Relaxed structures: I4/mmm TiAl3(101) on Pnma BaSi2O5(100)

4 cells of TiAl3(101) on 2 of BaSi2O5(100), with [010] along [010]; the film is strained by +0.4% and −2.1% in the plane and +0.3% along its normal. The learned potential PET-MAD placed the film on the substrate, for up to three pairs of terminations. DFT then relaxed up to 6 Å on each side of the interface, with the rest of the substrate held and the rest of the film rigid, and the same atoms of each slab alone.

The interface (48 Al, 12 Ba, 60 O, 24 Si and 16 Ti atoms), relaxed in r2SCAN+rVV10:
160
Lattice="0 7.658 0 -9.1613 0 0 0 0 48" pbc="T T F"
Ba -5.899 1.917 7.196
Ba -1.319 1.917 7.196
O -7.978 0.407 7.541
O -3.397 0.407 7.541
O -7.977 3.424 7.544
O -3.396 3.424 7.544
O -8.957 5.745 8.516
O -4.376 5.745 8.516
Si -8.508 4.213 8.799
Si -3.928 4.213 8.799
Si -8.508 7.277 8.798
Si -3.927 7.277 8.798
O -5.281 0.405 9.326
O -0.7 0.405 9.326
O -5.284 3.428 9.325
O -0.703 3.428 9.325
O -7.573 4.273 10.15
O -2.992 4.273 10.15
O -7.569 7.214 10.146
O -2.988 7.214 10.146
Si -6.241 0.359 10.649
Si -1.66 0.359 10.649
Si -6.242 3.472 10.649
Si -1.661 3.472 10.649
O -6.683 1.915 10.929
O -2.103 1.915 10.929
O -5.664 4.107 11.97
O -1.083 4.107 11.97
O -5.664 7.38 11.97
O -1.083 7.38 11.97
Ba -8.165 5.743 12.54
Ba -3.584 5.743 12.54
Ba -5.577 1.914 13.715
Ba -0.996 1.914 13.715
O -8.078 0.278 14.286
O -3.498 0.278 14.286
O -8.078 3.551 14.286
O -3.498 3.551 14.286
O -7.013 5.743 15.307
O -2.433 5.743 15.307
Si -7.493 4.201 15.601
Si -2.912 4.201 15.601
Si -7.493 7.286 15.601
Si -2.912 7.286 15.601
O -6.171 0.453 16.097
O -1.591 0.453 16.097
O -6.171 3.376 16.097
O -1.591 3.376 16.097
O -8.462 4.282 16.917
O -3.881 4.282 16.917
O -8.462 7.205 16.917
O -3.881 7.205 16.917
Si -5.202 0.372 17.413
Si -0.622 0.372 17.413
Si -5.202 3.457 17.413
Si -0.622 3.457 17.413
O -4.723 1.914 17.707
O -0.142 1.914 17.707
O -5.788 4.107 18.729
O -1.207 4.107 18.729
O -5.788 7.38 18.729
O -1.207 7.38 18.729
Ba -7.867 5.743 19.299
Ba -3.287 5.743 19.299
Ba -5.875 1.914 20.474
Ba -1.294 1.914 20.474
O -7.785 3.644 21.049
O -3.694 3.567 20.959
O -8.021 0.347 21.076
O -3.318 0.287 21.177
O -8.977 5.76 22.078
O -4.55 5.83 22.14
Si -4.104 4.254 22.322
Si -8.46 4.226 22.35
Si -8.504 7.301 22.407
Si -3.895 7.307 22.504
O -0.636 3.357 22.694
O -0.596 0.447 23.06
O -5.138 0.502 23.129
O -5.266 3.431 23.122
O -2.899 4.435 23.371
O -7.431 7.093 23.622
O -7.597 4.238 23.743
O -2.868 7.198 23.802
Si -1.677 3.541 23.951
O -2.339 2.069 24.126
Si -6.253 0.335 24.307
Si -1.69 0.599 24.267
Si -6.372 3.325 24.322
O -6.902 1.809 24.437
O -1.174 4.319 25.208
O -1.109 0.358 25.733
Ba -3.751 5.459 25.743
O -5.842 7.266 25.679
O -5.911 3.844 25.762
Ba -8.462 5.836 25.833
Al -1.101 1.106 27.524
Al -5.977 3.342 27.642
Al -5.839 7.223 27.695
Al -1.609 5.163 28.137
Al -2.944 3.036 28.535
Al -7.585 1.347 28.553
Al -3.005 7.226 28.718
Al -7.447 5.209 28.831
Ti -4.859 1.386 29.442
Ti -0.227 3.265 29.406
Ti -4.763 5.179 29.401
Ti -0.237 7.048 29.496
Al -2.119 1.363 30.394
Al -6.712 3.232 30.382
Al -6.711 7.144 30.399
Al -2.185 5.17 30.538
Al -8.628 1.354 31.224
Al -4.054 3.251 31.231
Al -8.649 5.161 31.282
Al -4.08 7.118 31.262
Al -5.935 1.359 32.149
Al -1.354 3.243 32.149
Al -5.95 5.179 32.111
Al -1.363 7.112 32.146
Ti -3.261 1.356 33.023
Ti -7.836 3.254 33.006
Ti -3.27 5.179 33.008
Ti -7.84 7.1 33.005
Al -0.574 1.35 33.893
Al -5.155 3.264 33.893
Al -0.574 5.179 33.893
Al -5.155 7.093 33.893
Al -7.058 1.351 34.77
Al -2.478 3.266 34.77
Al -7.058 5.18 34.77
Al -2.478 7.095 34.77
Al -4.39 1.349 35.648
Al -8.971 3.263 35.648
Al -4.39 5.178 35.648
Al -8.971 7.093 35.648
Ti -1.719 1.349 36.5
Ti -6.3 3.264 36.5
Ti -1.719 5.178 36.5
Ti -6.3 7.093 36.5
Al -8.211 1.349 37.377
Al -3.631 3.263 37.377
Al -8.211 5.178 37.377
Al -3.631 7.093 37.377
Al -5.529 1.35 38.23
Al -0.948 3.265 38.23
Al -5.529 5.179 38.23
Al -0.948 7.094 38.23
Al -2.882 1.349 39.156
Al -7.463 3.263 39.156
Al -2.882 5.178 39.156
Al -7.463 7.093 39.156
Ti -0.201 1.349 39.996
Ti -4.782 3.263 39.996
Ti -0.201 5.178 39.996
Ti -4.782 7.092 39.996
Al -6.605 1.349 40.794
Al -2.024 3.264 40.794
Al -6.605 5.178 40.794
Al -2.024 7.093 40.794

The strained slab of I4/mmm TiAl3(101) alone (48 Al and 16 Ti atoms), relaxed in r2SCAN+rVV10:
64
Lattice="0 7.658 0 -9.1613 0 0 0 0 25.92" pbc="T T F"
Al -1.433 1.343 6.508
Al -6.014 3.257 6.508
Al -1.433 5.172 6.508
Al -6.014 7.086 6.508
Al -7.659 1.343 7.217
Al -3.079 3.257 7.217
Al -7.659 5.172 7.217
Al -3.079 7.086 7.217
Ti -4.896 1.343 8.069
Ti -0.316 3.257 8.069
Ti -4.896 5.172 8.069
Ti -0.316 7.086 8.069
Al -2.237 1.343 9.016
Al -6.818 3.257 9.016
Al -2.237 5.172 9.016
Al -6.818 7.086 9.016
Al -8.723 1.343 9.853
Al -4.142 3.257 9.853
Al -8.723 5.172 9.853
Al -4.142 7.086 9.853
Al -6.024 1.343 10.729
Al -1.443 3.257 10.729
Al -6.024 5.172 10.729
Al -1.443 7.086 10.729
Ti -3.345 1.343 11.605
Ti -7.926 3.257 11.605
Ti -3.345 5.172 11.605
Ti -7.926 7.086 11.605
Al -0.661 1.342 12.487
Al -5.241 3.257 12.487
Al -0.661 5.171 12.487
Al -5.241 7.086 12.487
Al -7.145 1.344 13.364
Al -2.564 3.258 13.364
Al -7.145 5.173 13.364
Al -2.564 7.087 13.364
Al -4.477 1.341 14.242
Al -9.057 3.256 14.242
Al -4.477 5.17 14.242
Al -9.057 7.085 14.242
Ti -1.806 1.342 15.094
Ti -6.387 3.256 15.094
Ti -1.806 5.171 15.094
Ti -6.387 7.085 15.094
Al -8.298 1.341 15.971
Al -3.717 3.256 15.971
Al -8.298 5.17 15.971
Al -3.717 7.085 15.971
Al -5.615 1.343 16.824
Al -1.035 3.257 16.824
Al -5.615 5.172 16.824
Al -1.035 7.086 16.824
Al -2.969 1.341 17.75
Al -7.549 3.256 17.75
Al -2.969 5.17 17.75
Al -7.549 7.085 17.75
Ti -0.287 1.341 18.59
Ti -4.868 3.256 18.59
Ti -0.287 5.17 18.59
Ti -4.868 7.085 18.59
Al -6.691 1.342 19.388
Al -2.111 3.256 19.388
Al -6.691 5.171 19.388
Al -2.111 7.085 19.388

The interface (48 Al, 12 Ba, 60 O, 24 Si and 16 Ti atoms), relaxed in r2SCAN+rVV10:
160
Lattice="0 7.658 0 -9.1613 0 0 0 0 48" pbc="T T F"
Ba -5.899 1.917 7.246
Ba -1.319 1.917 7.246
O -7.978 0.407 7.591
O -3.397 0.407 7.591
O -7.977 3.424 7.594
O -3.396 3.424 7.594
O -8.957 5.745 8.566
O -4.376 5.745 8.566
Si -8.508 4.213 8.849
Si -3.928 4.213 8.849
Si -8.508 7.277 8.848
Si -3.927 7.277 8.848
O -5.281 0.405 9.376
O -0.7 0.405 9.376
O -5.284 3.428 9.375
O -0.703 3.428 9.375
O -7.573 4.273 10.2
O -2.992 4.273 10.2
O -7.569 7.214 10.196
O -2.988 7.214 10.196
Si -6.241 0.359 10.7
Si -1.66 0.359 10.7
Si -6.242 3.472 10.7
Si -1.661 3.472 10.7
O -6.683 1.915 10.979
O -2.103 1.915 10.979
O -5.664 4.107 12.02
O -1.083 4.107 12.02
O -5.664 7.38 12.02
O -1.083 7.38 12.02
Ba -8.165 5.743 12.59
Ba -3.584 5.743 12.59
Ba -5.577 1.914 13.765
Ba -0.996 1.914 13.765
O -8.078 0.278 14.336
O -3.498 0.278 14.336
O -8.078 3.551 14.336
O -3.498 3.551 14.336
O -7.013 5.743 15.357
O -2.433 5.743 15.357
Si -7.493 4.201 15.651
Si -2.912 4.201 15.651
Si -7.493 7.286 15.651
Si -2.912 7.286 15.651
O -6.171 0.453 16.148
O -1.591 0.453 16.148
O -6.171 3.376 16.148
O -1.591 3.376 16.148
O -8.462 4.282 16.967
O -3.881 4.282 16.967
O -8.462 7.205 16.967
O -3.881 7.205 16.967
Si -5.202 0.372 17.464
Si -0.622 0.372 17.464
Si -5.202 3.457 17.464
Si -0.622 3.457 17.464
O -4.723 1.914 17.758
O -0.142 1.914 17.758
O -5.788 4.107 18.779
O -1.207 4.107 18.779
O -5.788 7.38 18.779
O -1.207 7.38 18.779
Ba -7.867 5.743 19.349
Ba -3.287 5.743 19.349
Ba -5.875 1.914 20.525
Ba -1.294 1.914 20.525
O -3.565 0.288 21.018
O -7.903 0.262 21.073
O -7.941 3.541 21.108
O -3.338 3.548 21.183
O -8.974 5.747 22.121
O -4.489 5.71 22.142
Si -8.465 4.218 22.433
Si -8.521 7.303 22.385
Si -4.073 7.287 22.359
Si -3.88 4.219 22.506
O -0.723 0.449 22.779
O -5.335 0.46 22.986
O -0.558 3.374 23.039
O -5.117 3.386 23.163
O -3.022 7.187 23.576
O -7.423 4.423 23.679
O -7.613 7.307 23.75
O -2.819 4.359 23.764
Si -1.71 0.347 24.087
Si -6.334 0.525 24.28
O -2.267 1.858 24.285
Si -1.631 3.337 24.27
Si -6.232 3.517 24.345
O -6.863 2.037 24.46
O -1.186 7.208 25.327
O -1.052 3.747 25.701
O -5.809 4.219 25.722
O -5.79 7.615 25.673
Ba -8.346 5.776 25.843
Ba -3.685 5.925 25.859
Al -1.4 3.081 27.491
Al -6.091 0.491 27.594
Al -5.988 4.255 27.737
Al -1.382 6.352 28.244
Ti -3.113 0.737 28.73
Ti -7.826 2.474 28.703
Ti -7.782 6.302 28.846
Ti -3.218 4.468 28.895
Al -5.098 6.397 29.388
Al -5.114 2.466 29.476
Al -0.522 0.696 29.625
Al -0.512 4.379 29.647
Al -7.013 0.615 30.465
Al -2.44 2.552 30.53
Al -7.012 4.391 30.483
Al -2.537 6.415 30.59
Al -4.355 0.631 31.339
Al -8.906 2.524 31.396
Al -4.361 4.452 31.368
Al -8.941 6.37 31.353
Ti -6.241 2.524 32.238
Ti -6.251 6.361 32.209
Ti -1.67 0.634 32.27
Ti -1.679 4.455 32.265
Al -8.146 0.614 33.119
Al -3.579 2.533 33.124
Al -8.15 4.457 33.117
Al -3.593 6.373 33.134
Al -5.47 0.624 33.991
Al -0.89 2.538 33.991
Al -5.47 4.453 33.991
Al -0.89 6.367 33.991
Al -2.802 0.622 34.87
Al -7.383 2.536 34.87
Al -2.802 4.45 34.87
Al -7.383 6.365 34.87
Ti -0.133 0.624 35.74
Ti -4.714 2.538 35.74
Ti -0.133 4.453 35.74
Ti -4.714 6.367 35.74
Al -6.623 0.623 36.603
Al -2.042 2.538 36.603
Al -6.623 4.452 36.603
Al -2.042 6.367 36.603
Al -3.933 0.624 37.471
Al -8.514 2.538 37.471
Al -3.933 4.453 37.471
Al -8.514 6.367 37.471
Al -1.259 0.624 38.318
Al -5.84 2.538 38.318
Al -1.259 4.453 38.318
Al -5.84 6.367 38.318
Ti -7.758 0.622 39.236
Ti -3.177 2.537 39.236
Ti -7.758 4.451 39.236
Ti -3.177 6.365 39.236
Al -4.994 0.625 40.086
Al -0.414 2.539 40.086
Al -4.994 4.454 40.086
Al -0.414 6.368 40.086
Al -2.078 0.625 40.833
Al -6.659 2.539 40.833
Al -2.078 4.453 40.833
Al -6.659 6.368 40.833

The strained slab of I4/mmm TiAl3(101) alone (48 Al and 16 Ti atoms), relaxed in r2SCAN+rVV10:
64
Lattice="0 7.658 0 -9.1613 0 0 0 0 25.92" pbc="T T F"
Al -5.963 0.67 6.486
Al -1.382 2.584 6.486
Al -5.963 4.499 6.486
Al -1.382 6.413 6.486
Ti -3.205 0.67 7.244
Ti -7.786 2.584 7.244
Ti -3.205 4.499 7.244
Ti -7.786 6.413 7.244
Al -0.55 0.67 8.141
Al -5.13 2.584 8.141
Al -0.55 4.499 8.141
Al -5.13 6.413 8.141
Al -7.06 0.67 9.032
Al -2.479 2.584 9.032
Al -7.06 4.499 9.032
Al -2.479 6.413 9.032
Al -4.37 0.67 9.908
Al -8.951 2.584 9.908
Al -4.37 4.499 9.908
Al -8.951 6.413 9.908
Ti -1.703 0.67 10.8
Ti -6.284 2.584 10.8
Ti -1.703 4.499 10.8
Ti -6.284 6.413 10.8
Al -8.184 0.669 11.674
Al -3.604 2.584 11.674
Al -8.184 4.498 11.674
Al -3.604 6.413 11.674
Al -5.493 0.67 12.546
Al -0.913 2.585 12.546
Al -5.493 4.5 12.546
Al -0.913 6.414 12.546
Al -2.825 0.668 13.424
Al -7.406 2.582 13.424
Al -2.825 4.497 13.424
Al -7.406 6.412 13.424
Ti -0.156 0.67 14.295
Ti -4.737 2.585 14.295
Ti -0.156 4.499 14.295
Ti -4.737 6.414 14.295
Al -6.646 0.67 15.158
Al -2.066 2.584 15.158
Al -6.646 4.499 15.158
Al -2.066 6.413 15.158
Al -3.957 0.67 16.025
Al -8.537 2.585 16.025
Al -3.957 4.499 16.025
Al -8.537 6.414 16.025
Al -1.282 0.67 16.872
Al -5.863 2.585 16.872
Al -1.282 4.499 16.872
Al -5.863 6.414 16.872
Ti -7.781 0.668 17.791
Ti -3.201 2.583 17.791
Ti -7.781 4.497 17.791
Ti -3.201 6.412 17.791
Al -5.018 0.671 18.641
Al -0.437 2.586 18.641
Al -5.018 4.5 18.641
Al -0.437 6.414 18.641
Al -2.102 0.671 19.387
Al -6.682 2.586 19.387
Al -2.102 4.5 19.387
Al -6.682 6.414 19.387
